Relaxed structures: Pm-3m PrB6(111) on P63mc MoN(11-20)

2 cells of PrB6(111) on 1 of MoN(11-20), with [10-1] along [0001]; the film is strained by −2.0% and −3.6% in the plane and +2.1% along its normal. The learned potential PET-MAD placed the film on the substrate, for up to three pairs of terminations. DFT then relaxed up to 6 Å on each side of the interface, with the rest of the substrate held and the rest of the film rigid, and the same atoms of each slab alone.

The interface (60 B, 40 Mo, 40 N and 10 Pr atoms), relaxed in r2SCAN+rVV10:
150
Lattice="5.6371 0 0 0 9.9304 0 0 0 38.4" pbc="T T F"
N 4.188 1.51 6.513
N 1.422 3.438 6.51
N 4.241 6.485 6.51
N 1.374 8.415 6.511
Mo 2.816 0.001 6.736
Mo 2.813 4.908 6.719
Mo 5.632 5.018 6.719
Mo 5.632 9.921 6.737
Mo 0.012 2.472 7.605
Mo 2.829 7.449 7.606
N 1.403 0.863 7.942
N 4.281 4.103 7.928
N 1.462 5.819 7.931
N 4.22 9.058 7.942
Mo 2.821 2.507 7.976
Mo 0.002 7.42 7.976
N 4.295 1.666 9.327
N 1.28 3.292 9.324
N 4.1 6.632 9.326
N 1.475 8.258 9.325
Mo 2.832 0.026 9.389
Mo 2.81 4.859 9.38
Mo 5.629 5.065 9.377
Mo 0.014 9.899 9.385
Mo 2.818 2.522 10.639
Mo 5.636 7.405 10.638
N 1.448 0.816 10.796
N 4.256 4.137 10.783
N 1.436 5.791 10.782
N 4.27 9.112 10.797
Mo 5.636 2.422 10.883
Mo 2.818 7.509 10.883
Mo 0.01 0.134 12.223
N 4.097 1.655 12.223
N 1.456 3.312 12.223
Mo 2.793 4.965 12.223
Mo 5.612 4.965 12.223
N 4.275 6.619 12.223
N 1.278 8.275 12.223
Mo 2.828 9.797 12.223
Mo 0.01 2.416 13.541
Mo 2.828 7.515 13.541
N 1.456 0.827 13.658
N 4.275 4.138 13.656
N 1.456 5.792 13.656
N 4.275 9.104 13.658
Mo 2.828 2.549 13.773
Mo 0.01 7.381 13.773
Mo 2.795 0.041 15.112
N 4.294 1.639 15.066
N 1.285 3.313 15.075
Mo 2.833 4.838 15.112
Mo 0.008 5.102 15.077
N 4.098 6.622 15.085
N 1.482 8.275 15.08
Mo 5.615 9.886 15.104
Mo 2.828 2.477 16.382
Mo 5.636 7.431 16.384
N 1.446 0.84 16.509
N 4.266 4.128 16.51
N 1.398 5.803 16.523
N 4.264 9.087 16.503
Mo 0.012 2.4 16.599
Mo 2.809 7.519 16.613
Mo 5.632 0.103 17.934
N 4.113 1.636 17.933
N 1.437 3.322 17.903
Mo 2.767 5.035 17.921
N 4.268 6.589 17.923
Mo 2.837 9.844 17.864
Mo 5.577 4.88 18.027
N 1.298 8.285 17.997
Mo 0.011 2.493 19.213
N 4.18 4.019 19.227
Mo 2.774 7.346 19.182
N 4.293 9.134 19.24
N 1.505 0.84 19.314
N 1.384 5.867 19.312
Mo 2.812 2.609 19.387
Mo 5.453 7.401 19.502
B 1.633 0.953 20.829
B 4.506 5.941 21.232
B 0.95 2.529 21.262
B 3.705 7.341 21.276
Pr 4.531 0.209 21.536
B 2.577 2.347 21.465
B 5.359 7.351 21.549
Pr 1.689 5.286 21.656
B 1.735 9.674 22.067
B 4.545 4.619 22.196
B 2.601 8.171 22.177
B 3.725 3.087 22.348
B 5.452 3.169 22.276
B 0.885 8.152 22.299
B 0.924 9.268 23.637
B 2.644 9.269 23.598
B 3.716 4.211 23.7
B 5.442 4.245 23.684
B 1.805 7.745 23.7
B 4.631 2.731 23.771
Pr 1.773 2.113 24.13
Pr 4.577 7.049 24.091
B 0.902 4.928 24.713
B 2.63 4.905 24.726
B 1.783 6.438 24.732
B 3.736 9.889 24.685
B 5.469 9.881 24.716
B 4.61 1.449 24.774
B 4.585 9.341 26.139
B 3.722 0.92 26.161
B 5.456 0.916 26.175
B 1.762 4.4 26.157
B 0.905 5.914 26.155
B 2.635 5.905 26.161
Pr 4.589 3.746 26.668
Pr 1.77 8.711 26.668
B 0.911 1.595 27.199
B 2.628 1.595 27.199
B 1.77 3.097 27.193
B 3.73 6.56 27.199
B 5.446 6.56 27.199
B 4.588 8.062 27.193
B 1.769 1.097 28.642
B 0.907 2.6 28.637
B 2.631 2.6 28.637
B 4.587 6.062 28.642
B 3.726 7.565 28.637
B 5.449 7.565 28.637
Pr 4.592 0.443 29.141
Pr 1.774 5.408 29.141
B 3.736 3.265 29.657
B 5.44 3.265 29.657
B 4.588 4.753 29.652
B 0.918 8.23 29.657
B 2.622 8.23 29.657
B 1.77 9.718 29.652
B 4.589 2.785 31.135
B 3.749 4.255 31.132
B 5.432 4.254 31.13
B 1.77 7.75 31.135
B 0.93 9.22 31.132
B 2.613 9.22 31.13
Pr 1.77 2.11 31.509
Pr 4.588 7.075 31.509
B 3.795 0.004 31.946
B 5.386 0.008 31.947
B 4.588 1.39 31.945
B 0.977 4.969 31.946
B 2.568 4.974 31.947
B 1.77 6.355 31.945

The strained slab of Pm-3m PrB6(111) alone (60 B and 10 Pr atoms), relaxed in r2SCAN+rVV10:
70
Lattice="5.6371 0 0 0 9.9304 0 0 0 24" pbc="T T F"
B 1.859 1.268 6.648
B 1.056 2.661 6.643
B 2.663 2.661 6.643
B 4.678 6.233 6.648
B 3.874 7.626 6.643
B 5.481 7.626 6.643
Pr 4.678 0.557 7.18
Pr 1.859 5.522 7.18
B 3.817 3.365 7.534
B 5.538 3.365 7.534
B 4.678 4.864 7.529
B 0.998 8.33 7.534
B 2.72 8.33 7.534
B 1.859 9.829 7.529
B 4.678 2.864 8.997
B 3.811 4.373 8.99
B 5.544 4.374 8.99
B 1.859 7.83 8.997
B 0.993 9.338 8.99
B 2.726 9.339 8.99
Pr 1.859 2.219 9.445
Pr 4.678 7.184 9.445
B 3.806 0.063 10.047
B 5.549 0.063 10.047
B 4.678 1.584 10.044
B 0.988 5.028 10.047
B 2.731 5.028 10.047
B 1.859 6.549 10.044
B 3.811 1.076 11.471
B 5.545 1.076 11.47
B 1.859 4.531 11.475
B 0.992 6.041 11.471
B 2.726 6.042 11.47
B 4.678 9.496 11.476
Pr 4.678 3.886 11.989
Pr 1.86 8.851 11.989
B 1.001 1.735 12.52
B 2.717 1.735 12.52
B 1.859 3.237 12.514
B 3.82 6.7 12.52
B 5.536 6.7 12.52
B 4.678 8.202 12.514
B 1.858 1.237 13.963
B 0.997 2.74 13.958
B 2.72 2.74 13.959
B 4.677 6.202 13.963
B 3.815 7.705 13.958
B 5.539 7.705 13.959
Pr 4.682 0.583 14.462
Pr 1.863 5.548 14.462
B 3.826 3.404 14.979
B 5.53 3.405 14.978
B 4.678 4.893 14.973
B 1.007 8.37 14.979
B 2.711 8.37 14.978
B 1.859 9.858 14.973
B 4.678 2.925 16.456
B 3.838 4.394 16.453
B 5.521 4.394 16.451
B 1.86 7.89 16.456
B 1.02 9.36 16.453
B 2.703 9.359 16.451
Pr 1.859 2.25 16.831
Pr 4.678 7.215 16.831
B 3.885 0.144 17.267
B 5.476 0.148 17.268
B 4.678 1.53 17.266
B 1.066 5.109 17.267
B 2.657 5.114 17.268
B 1.859 6.495 17.266

The interface (60 B, 40 Mo, 40 N and 10 Pr atoms), relaxed in r2SCAN+rVV10:
150
Lattice="5.6371 0 0 0 9.9304 0 0 0 38.4" pbc="T T F"
N 1.451 0.957 6.519
N 4.27 3.988 6.531
N 1.453 5.939 6.528
N 4.266 8.97 6.523
Mo 0.028 2.392 6.719
Mo 2.852 2.537 6.746
Mo 0.032 7.383 6.746
Mo 2.85 7.53 6.72
Mo 5.631 0.042 7.817
Mo 2.825 4.908 7.827
Mo 0.007 5.015 7.836
Mo 2.812 9.88 7.816
N 1.34 3.333 7.941
N 4.16 6.589 7.942
N 4.185 1.625 7.96
N 1.365 8.297 7.96
N 1.481 0.824 9.339
N 4.279 4.144 9.322
N 1.462 5.778 9.32
N 4.299 9.098 9.34
Mo 5.635 2.415 9.436
Mo 2.813 2.588 9.358
Mo 5.631 7.337 9.356
Mo 2.814 7.512 9.439
Mo 2.827 4.908 10.732
Mo 0.008 5.019 10.727
Mo 0.005 0.136 10.765
N 4.102 1.655 10.792
N 1.415 3.314 10.795
N 4.237 6.616 10.797
N 1.282 8.272 10.79
Mo 2.825 9.794 10.767
Mo 0.01 2.416 12.1
Mo 2.828 7.515 12.1
N 1.456 0.827 12.217
N 4.275 4.138 12.215
N 1.456 5.792 12.215
N 4.275 9.104 12.217
Mo 2.828 2.549 12.332
Mo 0.01 7.381 12.332
Mo 2.793 0 13.649
Mo 5.612 0 13.649
N 4.275 1.654 13.649
N 1.278 3.31 13.649
Mo 2.828 4.832 13.649
Mo 0.01 5.099 13.649
N 4.097 6.62 13.649
N 1.456 8.277 13.649
Mo 2.832 2.547 14.977
Mo 0.005 7.376 14.968
N 1.43 0.831 15.073
N 4.258 4.133 15.056
N 1.466 5.806 15.053
N 4.293 9.107 15.073
Mo 0.008 2.43 15.211
Mo 2.828 7.516 15.202
Mo 5.627 4.95 16.413
Mo 0.012 0.122 16.521
N 4.099 1.652 16.5
N 1.442 3.315 16.511
Mo 2.802 4.964 16.48
N 4.29 6.615 16.491
N 1.297 8.267 16.512
Mo 2.819 9.804 16.464
Mo 5.611 2.427 17.825
Mo 2.827 7.449 17.844
N 4.31 4.129 17.898
N 1.405 5.791 17.925
N 4.197 9.091 17.941
N 1.496 0.829 18.002
Mo 2.819 2.597 18.091
Mo 0.01 7.475 18.1
N 4.242 1.658 19.226
Mo 2.775 4.836 19.185
N 4.171 6.484 19.163
Mo 0.008 9.831 19.183
N 1.443 8.334 19.32
N 1.237 3.322 19.366
Mo 5.601 5.123 19.379
Mo 2.948 9.918 19.445
B 1.074 3.467 20.874
B 1.812 5.047 21.262
B 3.871 8.49 21.271
B 4.679 9.874 21.294
Pr 3.848 2.712 21.515
B 0.178 4.899 21.471
B 3.009 9.909 21.521
Pr 1.061 7.826 21.649
B 0.992 2.269 22.107
B 0.139 0.766 22.211
B 3.835 7.152 22.208
B 1.855 0.752 22.324
B 2.929 5.7 22.284
B 4.664 5.628 22.36
B 0.094 1.861 23.628
B 0.938 0.34 23.728
B 1.816 1.862 23.663
B 4.662 6.742 23.718
B 2.937 6.777 23.696
B 3.75 5.258 23.776
Pr 0.968 4.64 24.127
Pr 3.802 9.581 24.095
B 2.909 2.48 24.738
B 4.64 2.487 24.707
B 0.11 7.435 24.745
B 1.839 7.454 24.73
B 3.767 3.979 24.789
B 0.959 8.964 24.757
B 3.792 1.943 26.16
B 2.923 3.449 26.195
B 4.656 3.451 26.18
B 0.981 6.926 26.175
B 0.106 8.43 26.182
B 1.838 8.439 26.175
Pr 0.972 1.309 26.688
Pr 3.791 6.274 26.688
B 3.79 0.66 27.213
B 0.113 4.123 27.219
B 1.829 4.124 27.219
B 0.971 5.626 27.213
B 2.932 9.089 27.219
B 4.648 9.089 27.219
B 2.927 0.163 28.657
B 4.651 0.163 28.657
B 0.97 3.625 28.662
B 0.109 5.128 28.657
B 1.832 5.128 28.657
B 3.789 8.59 28.662
Pr 3.793 2.971 29.161
Pr 0.975 7.936 29.161
B 0.119 0.828 29.677
B 1.823 0.828 29.677
B 0.971 2.316 29.672
B 2.938 5.793 29.677
B 4.642 5.793 29.677
B 3.79 7.281 29.672
B 1.815 1.817 31.15
B 4.633 6.783 31.15
B 0.972 0.348 31.155
B 0.132 1.818 31.152
B 3.79 5.314 31.155
B 2.95 6.783 31.152
Pr 0.971 4.638 31.529
Pr 3.789 9.604 31.529
B 2.997 2.532 31.966
B 4.588 2.537 31.967
B 3.789 3.918 31.965
B 0.178 7.498 31.966
B 1.769 7.502 31.967
B 0.971 8.883 31.965

The interface (60 B, 40 Mo, 40 N and 10 Pr atoms), relaxed in r2SCAN+rVV10:
150
Lattice="5.6371 0 0 0 9.9304 0 0 0 40.32" pbc="T T F"
N 1.451 5.931 7.214
N 4.244 8.988 7.184
Mo 0.034 7.427 7.343
Mo 2.841 7.53 7.325
N 4.201 6.532 8.46
N 1.401 8.34 8.521
N 4.222 1.556 8.621
N 1.36 3.403 8.604
Mo 2.744 4.979 8.641
Mo 0.107 5.057 8.596
Mo 2.912 9.85 8.627
Mo 5.545 9.87 8.6
Mo 2.823 2.545 9.662
N 1.436 0.856 9.841
N 4.265 4.109 9.845
Mo 5.629 7.415 9.903
Mo 0.004 2.451 10.011
N 1.425 5.812 9.98
Mo 2.812 7.473 9.997
N 4.272 9.074 9.981
Mo 0.006 4.882 11.343
Mo 2.849 4.931 11.342
Mo 0.014 0.14 11.351
N 4.104 1.669 11.362
N 1.484 3.274 11.354
N 4.284 6.603 11.36
N 1.295 8.276 11.362
Mo 2.81 9.84 11.379
Mo 0.01 2.416 12.676
Mo 2.828 7.515 12.676
N 1.456 0.827 12.793
N 4.275 4.138 12.791
N 1.456 5.792 12.791
N 4.275 9.104 12.793
Mo 2.828 2.549 12.908
Mo 0.01 7.381 12.908
Mo 2.793 0 14.225
Mo 5.612 0 14.225
N 4.275 1.654 14.225
N 1.278 3.31 14.225
Mo 2.828 4.832 14.225
Mo 0.01 5.099 14.225
N 4.097 6.62 14.225
N 1.456 8.277 14.225
Mo 2.828 2.549 15.543
Mo 0.01 7.381 15.543
N 1.456 0.827 15.657
N 4.275 4.138 15.66
N 1.456 5.792 15.66
N 4.275 9.104 15.657
Mo 0.016 2.449 15.816
Mo 2.839 7.514 15.762
Mo 2.804 4.991 17
Mo 0.02 0.152 17.127
N 4.121 1.69 17.123
N 1.512 3.305 17.119
Mo 5.618 4.905 17.128
N 4.299 6.595 17.059
N 1.304 8.307 17.063
Mo 2.838 9.827 17.095
Mo 0.012 2.479 18.449
N 1.436 5.839 18.382
Mo 2.841 7.502 18.386
N 1.457 0.854 18.539
Mo 0.023 7.406 18.534
N 4.263 9.092 18.485
N 4.207 4.103 18.659
Mo 2.852 2.47 18.8
N 1.521 3.456 19.84
Mo 0.154 5.05 19.829
Mo 0.004 9.885 19.846
N 4.171 6.569 19.872
N 1.51 8.274 19.866
Mo 2.824 9.904 19.86
N 4.292 1.564 19.962
Mo 3.05 4.74 20.558
Mo 0.069 7.435 21.044
N 1.48 5.912 21.083
N 4.38 9.043 21.282
Mo 2.889 7.423 21.415
B 1.04 0.51 22.253
B 4.698 4.133 22.332
Pr 3.852 1.456 22.459
B 1.593 8.866 22.522
B 5.435 9.187 22.457
B 3.014 4.045 22.608
B 3.842 5.536 22.602
B 1 1.79 23.378
B 0.132 3.321 23.374
Pr 1.011 5.98 23.438
B 1.864 3.3 23.537
B 3.741 6.827 23.608
B 2.74 8.271 23.639
B 4.568 8.412 23.692
B 0.031 2.258 24.853
B 1.77 2.26 24.937
B 0.903 3.751 24.977
B 4.606 7.327 25.044
B 2.876 7.271 25.1
B 3.651 8.798 25.075
Pr 3.744 4.449 25.324
Pr 0.9 9.489 25.373
B 2.843 1.645 26.037
B 4.579 1.643 25.982
B 3.697 0.153 26.071
B 0.897 5.053 26.066
B 0.052 6.618 26.075
B 1.785 6.578 26.104
B 2.856 0.665 27.491
B 4.593 0.656 27.468
B 3.732 2.168 27.458
B 0.029 5.584 27.491
B 1.757 5.574 27.504
B 0.898 7.083 27.516
Pr 0.902 2.788 27.994
Pr 3.721 7.753 27.994
B 3.72 3.437 28.519
B 2.862 4.939 28.525
B 4.578 4.939 28.526
B 0.901 8.402 28.519
B 0.043 9.904 28.525
B 1.76 9.904 28.526
B 0.901 0.472 29.968
B 2.858 3.934 29.963
B 4.581 3.934 29.964
B 3.719 5.437 29.968
B 0.039 8.899 29.963
B 1.762 8.899 29.964
Pr 3.724 1.126 30.467
Pr 0.905 6.091 30.467
B 0.902 1.781 30.978
B 0.05 3.27 30.984
B 1.754 3.269 30.983
B 3.72 6.747 30.978
B 2.868 8.235 30.984
B 4.572 8.234 30.983
B 0.062 2.28 32.458
B 1.745 2.28 32.456
B 0.902 3.749 32.461
B 2.881 7.245 32.458
B 4.564 7.245 32.456
B 3.721 8.714 32.461
Pr 3.72 4.424 32.836
Pr 0.901 9.389 32.836
B 3.72 0.179 33.272
B 2.927 1.565 33.273
B 4.518 1.56 33.273
B 0.901 5.144 33.272
B 0.109 6.53 33.273
B 1.7 6.526 33.273
